Relaxed structures: Pnma ZrGe(010) on Pnnm CrB4(001)

2 cells of ZrGe(010) on 3 of CrB4(001), with [001] along [010]; the film is strained by +1.0% and −0.3% in the plane and +0.1% along its normal. The learned potential PET-MAD placed the film on the substrate, for up to three pairs of terminations. DFT then relaxed up to 6 Å on each side of the interface, with the rest of the substrate held and the rest of the film rigid, and the same atoms of each slab alone.

The interface (84 B, 21 Cr, 24 Ge and 24 Zr atoms), relaxed in r2SCAN+rVV10:
153
Lattice="0 5.4516 0 -14.1183 0 0 0 0 33.6" pbc="T T F"
Cr -14.117 0 6.736
Cr -9.411 0 6.736
Cr -4.704 0 6.736
B -10.406 1.749 6.714
B -5.7 1.749 6.714
B -0.994 1.749 6.714
B -13.118 3.704 6.71
B -8.412 3.704 6.71
B -3.705 3.704 6.71
B -13.467 2.087 6.788
B -8.76 2.087 6.788
B -4.054 2.087 6.788
B -10.063 3.367 6.791
B -5.357 3.367 6.791
B -0.65 3.367 6.791
B -11.036 0.711 7.955
B -6.33 0.711 7.955
B -1.624 0.711 7.955
B -12.835 0.981 7.989
B -8.129 0.981 7.989
B -3.423 0.981 7.989
Cr -11.763 2.726 8.042
Cr -7.057 2.726 8.042
Cr -2.351 2.726 8.042
B -10.694 4.471 7.989
B -5.988 4.471 7.989
B -1.282 4.471 7.989
B -12.497 4.74 7.961
B -7.791 4.74 7.961
B -3.084 4.74 7.961
Cr -14.117 0.001 9.449
Cr -9.411 0.001 9.449
Cr -4.705 0.001 9.449
B -10.49 1.735 9.435
B -5.784 1.735 9.435
B -1.078 1.735 9.435
B -13.362 2.022 9.434
B -8.656 2.022 9.434
B -3.95 2.022 9.434
B -10.168 3.431 9.434
B -5.462 3.431 9.434
B -0.756 3.431 9.434
B -13.04 3.717 9.435
B -8.333 3.717 9.435
B -3.627 3.717 9.435
B -10.997 0.717 10.842
B -6.291 0.717 10.842
B -1.585 0.717 10.842
B -12.826 0.982 10.842
B -8.12 0.982 10.842
B -3.414 0.982 10.842
Cr -11.765 2.726 10.842
Cr -7.059 2.726 10.842
Cr -2.353 2.726 10.842
B -10.704 4.47 10.842
B -5.998 4.47 10.842
B -1.292 4.47 10.842
B -12.533 4.734 10.842
B -7.827 4.734 10.842
B -3.121 4.734 10.842
Cr -4.707 0.004 12.247
B -5.765 1.745 12.249
B -13.353 2.005 12.247
B -13.054 3.707 12.248
Cr -9.422 0.001 12.264
B -1.07 1.733 12.274
B -10.461 1.75 12.264
B -8.634 1.987 12.26
B -3.925 2.005 12.267
B -0.767 3.442 12.26
B -10.198 3.465 12.267
B -5.483 3.456 12.268
B -8.366 3.707 12.257
B -3.641 3.715 12.276
Cr -14.106 5.449 12.264
Cr -7.098 2.728 13.646
B -6.293 0.717 13.69
B -1.574 0.713 13.729
B -10.957 0.761 13.724
B -12.79 0.95 13.668
B -8.117 0.949 13.708
B -3.404 1.002 13.717
Cr -11.75 2.714 13.669
Cr -2.328 2.734 13.682
B -10.726 4.511 13.693
B -6.026 4.472 13.737
B -1.268 4.479 13.701
B -12.544 4.712 13.684
B -7.875 4.708 13.727
B -3.081 4.766 13.709
B -13.491 2.077 14.828
Cr -4.686 0.037 14.972
B -5.76 1.745 14.976
B -5.427 3.388 15.04
B -0.622 3.378 14.963
B -8.468 3.641 15.003
B -3.712 3.703 14.983
B -1.039 1.75 15.148
B -10.381 1.878 15.101
B -8.537 1.946 15.065
B -3.986 2.065 15.055
B -10.424 3.557 15.146
B -13.025 3.675 15.086
Cr -14.06 5.432 15.064
Cr -9.494 0.018 15.194
Ge -11.719 4.75 16.676
Zr -12.239 1.982 16.851
Zr -2.151 3.267 16.897
Ge -7.875 0.262 17.005
Ge -1.337 0.543 16.977
Ge -4.9 4.466 17.079
Zr -9.071 3.064 17.168
Zr -5.448 1.715 17.286
Ge -0.321 2.099 18.794
Zr -13.574 4.724 18.88
Zr -10.074 0.423 18.979
Ge -11.023 3.106 19.029
Zr -3.037 0.442 19.09
Ge -7.515 1.892 19.074
Ge -3.865 3.055 19.063
Zr -6.605 4.51 19.162
Ge -1.044 0.33 20.915
Zr -12.609 1.878 20.922
Ge -11.692 4.729 20.917
Ge -8.179 0.31 20.994
Zr -5.518 1.805 20.986
Zr -9.085 3.147 20.997
Zr -1.942 3.153 20.956
Ge -4.591 4.649 20.993
Zr -10.092 0.423 22.902
Zr -3.033 0.423 22.902
Ge -7.474 1.961 22.913
Ge -0.414 1.961 22.913
Ge -11.007 3.023 22.917
Ge -3.948 3.023 22.917
Zr -13.617 4.562 22.901
Zr -6.558 4.562 22.901
Ge -8.13 0.315 24.823
Ge -1.071 0.315 24.823
Ge -11.656 4.664 24.825
Ge -4.597 4.664 24.825
Zr -12.589 1.827 24.882
Zr -5.53 1.827 24.882
Zr -9.057 3.149 24.878
Zr -1.997 3.149 24.878
Zr -10.12 0.544 26.627
Zr -3.061 0.544 26.627
Zr -13.65 4.437 26.623
Zr -6.591 4.437 26.623
Ge -7.534 1.684 26.913
Ge -0.475 1.684 26.913
Ge -11.06 3.295 26.912
Ge -4.001 3.295 26.912

The strained slab of Pnma ZrGe(010) alone (24 Ge and 24 Zr atoms), relaxed in r2SCAN+rVV10:
48
Lattice="0 5.4516 0 -14.1183 0 0 0 0 23.04" pbc="T T F"
Ge -7.777 0.618 6.552
Ge -0.718 0.618 6.552
Ge -11.306 4.419 6.55
Ge -4.247 4.42 6.55
Zr -12.234 1.733 6.839
Zr -5.175 1.733 6.839
Zr -8.704 3.304 6.838
Zr -1.645 3.303 6.838
Zr -9.765 0.468 8.551
Zr -2.706 0.468 8.551
Ge -7.158 1.976 8.629
Ge -0.099 1.976 8.629
Ge -10.687 3.061 8.628
Ge -3.628 3.061 8.628
Zr -13.294 4.57 8.551
Zr -6.235 4.57 8.551
Ge -7.822 0.342 10.534
Ge -0.763 0.342 10.534
Ge -11.351 4.691 10.533
Ge -4.292 4.691 10.533
Zr -12.268 1.849 10.555
Zr -5.208 1.849 10.555
Zr -8.74 3.185 10.557
Zr -1.681 3.185 10.557
Zr -9.781 0.448 12.477
Zr -2.722 0.448 12.477
Ge -7.163 1.985 12.488
Ge -0.104 1.985 12.488
Ge -10.697 3.048 12.491
Ge -3.638 3.048 12.491
Zr -13.306 4.587 12.476
Zr -6.247 4.587 12.476
Ge -7.819 0.339 14.397
Ge -0.76 0.339 14.397
Ge -11.345 4.689 14.4
Ge -4.286 4.689 14.4
Zr -12.278 1.852 14.456
Zr -5.219 1.852 14.456
Zr -8.746 3.174 14.452
Zr -1.687 3.174 14.452
Zr -9.81 0.569 16.202
Zr -2.75 0.569 16.202
Zr -13.339 4.462 16.198
Zr -6.28 4.462 16.198
Ge -7.224 1.709 16.488
Ge -0.164 1.709 16.488
Ge -10.75 3.319 16.487
Ge -3.691 3.319 16.487

The interface (84 B, 21 Cr, 24 Ge and 24 Zr atoms), relaxed in r2SCAN+rVV10:
153
Lattice="0 5.4516 0 -14.1183 0 0 0 0 35.84" pbc="T T F"
Cr -14.117 0 7.116
Cr -9.411 0 7.116
Cr -4.704 0 7.116
B -10.406 1.749 7.094
B -5.7 1.749 7.094
B -0.994 1.749 7.094
B -13.118 3.704 7.09
B -8.412 3.704 7.09
B -3.705 3.704 7.09
B -13.467 2.087 7.168
B -8.76 2.087 7.168
B -4.054 2.087 7.168
B -10.063 3.367 7.171
B -5.357 3.367 7.171
B -0.65 3.367 7.171
B -11.036 0.711 8.335
B -6.33 0.711 8.335
B -1.624 0.711 8.335
B -12.497 4.74 8.341
B -7.791 4.74 8.341
B -3.084 4.74 8.341
B -12.835 0.981 8.369
B -8.129 0.981 8.369
B -3.423 0.981 8.369
Cr -11.763 2.726 8.422
Cr -7.057 2.726 8.422
Cr -2.351 2.726 8.422
B -10.694 4.471 8.369
B -5.988 4.471 8.369
B -1.282 4.471 8.369
Cr -14.117 0.001 9.829
Cr -9.411 0.001 9.829
Cr -4.705 0.001 9.829
B -10.49 1.735 9.815
B -5.784 1.735 9.815
B -1.078 1.735 9.815
B -13.362 2.022 9.814
B -8.656 2.022 9.814
B -3.95 2.022 9.814
B -10.168 3.431 9.815
B -5.462 3.431 9.815
B -0.756 3.431 9.815
B -13.04 3.717 9.815
B -8.333 3.717 9.815
B -3.627 3.717 9.815
B -10.997 0.717 11.222
B -6.291 0.717 11.222
B -1.585 0.717 11.222
B -12.826 0.982 11.222
B -8.12 0.982 11.222
B -3.414 0.982 11.222
Cr -11.765 2.726 11.222
Cr -7.059 2.726 11.222
Cr -2.353 2.726 11.222
B -10.704 4.47 11.222
B -5.998 4.47 11.222
B -1.292 4.47 11.222
B -12.533 4.734 11.222
B -7.827 4.734 11.222
B -3.121 4.734 11.222
Cr -14.116 0.004 12.638
Cr -9.41 0.002 12.632
B -10.48 1.743 12.649
B -5.751 1.744 12.617
B -1.068 1.736 12.647
B -13.345 2.012 12.643
B -8.658 2.006 12.627
B -3.923 1.99 12.646
B -5.475 3.447 12.616
B -8.365 3.715 12.619
Cr -4.704 5.445 12.633
B -0.762 3.449 12.652
B -10.193 3.457 12.653
B -13.042 3.72 12.654
B -3.636 3.707 12.667
B -6.29 0.72 14.03
Cr -7.068 2.733 14.016
B -6.012 4.487 14.017
B -7.827 4.752 14.046
B -10.989 0.715 14.118
B -1.592 0.719 14.125
B -3.402 0.935 14.092
B -12.817 0.987 14.065
B -8.109 0.976 14.06
Cr -11.743 2.736 14.068
Cr -2.364 2.719 14.075
B -10.681 4.488 14.141
B -1.326 4.497 14.106
B -12.511 4.747 14.098
B -3.149 4.688 14.184
B -5.723 1.789 15.275
B -13.487 2.104 15.305
B -8.717 2.112 15.275
B -0.672 3.397 15.277
B -5.613 3.489 15.35
Cr -9.338 0.023 15.429
Cr -14.084 0.084 15.391
B -10.358 1.771 15.415
B -1.043 1.753 15.447
B -3.823 1.908 15.433
B -10.064 3.403 15.435
B -8.343 3.743 15.403
B -13.094 3.72 15.498
Cr -4.764 5.432 15.452
B -3.749 3.609 15.551
Ge -6.64 5.328 16.98
Zr -11.914 2.119 17.203
Ge -12.664 4.893 17.208
Zr -5.039 2.402 17.394
Ge -2.88 2.372 18.947
Zr -0.412 0.809 18.982
Ge -9.978 2.339 19.046
Ge -13.72 3.438 18.984
Zr -4.011 5.07 18.977
Ge -6.737 3.669 19.054
Zr -7.518 0.995 19.241
Zr -10.918 4.931 19.19
Ge -2.397 0.762 20.938
Zr -12.055 2.26 21.025
Zr -4.961 2.32 21.001
Zr -1.464 3.593 21.005
Ge -12.978 5.095 20.98
Ge -5.879 5.156 21.014
Ge -9.478 0.814 21.068
Zr -8.546 3.664 21.078
Zr -7.499 0.86 22.963
Zr -0.44 0.86 22.963
Ge -10.1 2.425 22.962
Ge -3.041 2.425 22.962
Ge -13.639 3.473 22.963
Ge -6.58 3.473 22.963
Zr -11.023 5.025 22.964
Zr -3.964 5.025 22.964
Ge -9.438 0.791 24.885
Ge -2.379 0.791 24.885
Zr -12.07 2.282 24.896
Zr -5.011 2.282 24.896
Zr -8.516 3.602 24.95
Zr -1.457 3.602 24.95
Ge -12.982 5.115 24.897
Ge -5.923 5.115 24.897
Zr -7.463 0.956 26.725
Zr -0.404 0.956 26.725
Zr -10.97 5.008 26.763
Zr -3.911 5.008 26.763
Ge -10.342 2.325 27
Ge -3.283 2.325 27
Ge -13.486 3.593 27.008
Ge -6.427 3.593 27.008
Zr -8.62 3.674 28.489
Zr -1.561 3.674 28.489
Ge -9.292 0.903 28.813
Ge -2.233 0.903 28.813

The strained slab of Pnma ZrGe(010) alone (24 Ge and 24 Zr atoms), relaxed in r2SCAN+rVV10:
48
Lattice="0 5.4516 0 -14.1183 0 0 0 0 25.6" pbc="T T F"
Ge -12.777 5.013 6.931
Ge -5.718 5.013 6.931
Zr -12.09 2.239 7.242
Zr -5.03 2.239 7.242
Ge -13.827 3.592 8.737
Ge -6.768 3.592 8.736
Ge -9.934 2.351 8.755
Ge -2.875 2.351 8.755
Zr -7.378 0.924 8.979
Zr -0.319 0.924 8.979
Zr -10.991 4.989 9.028
Zr -3.932 4.989 9.028
Ge -9.4 0.807 10.839
Ge -2.341 0.807 10.839
Zr -11.995 2.323 10.833
Zr -4.936 2.323 10.833
Zr -8.484 3.62 10.857
Zr -1.424 3.62 10.857
Ge -12.94 5.131 10.885
Ge -5.881 5.131 10.885
Zr -7.457 0.881 12.804
Zr -0.398 0.881 12.804
Ge -10.058 2.446 12.803
Ge -2.999 2.446 12.803
Ge -13.597 3.494 12.804
Ge -6.537 3.494 12.804
Zr -10.981 5.047 12.805
Zr -3.922 5.047 12.805
Ge -9.396 0.813 14.726
Ge -2.337 0.813 14.726
Zr -12.028 2.303 14.737
Zr -4.969 2.303 14.737
Ge -12.94 5.137 14.738
Ge -5.881 5.137 14.738
Zr -8.474 3.624 14.791
Zr -1.415 3.624 14.791
Zr -7.421 0.977 16.566
Zr -0.362 0.977 16.566
Zr -10.928 5.029 16.604
Zr -3.869 5.029 16.604
Ge -10.3 2.346 16.841
Ge -3.241 2.346 16.841
Ge -13.444 3.614 16.849
Ge -6.385 3.614 16.849
Zr -8.578 3.696 18.33
Zr -1.519 3.696 18.33
Ge -9.25 0.925 18.654
Ge -2.191 0.925 18.654
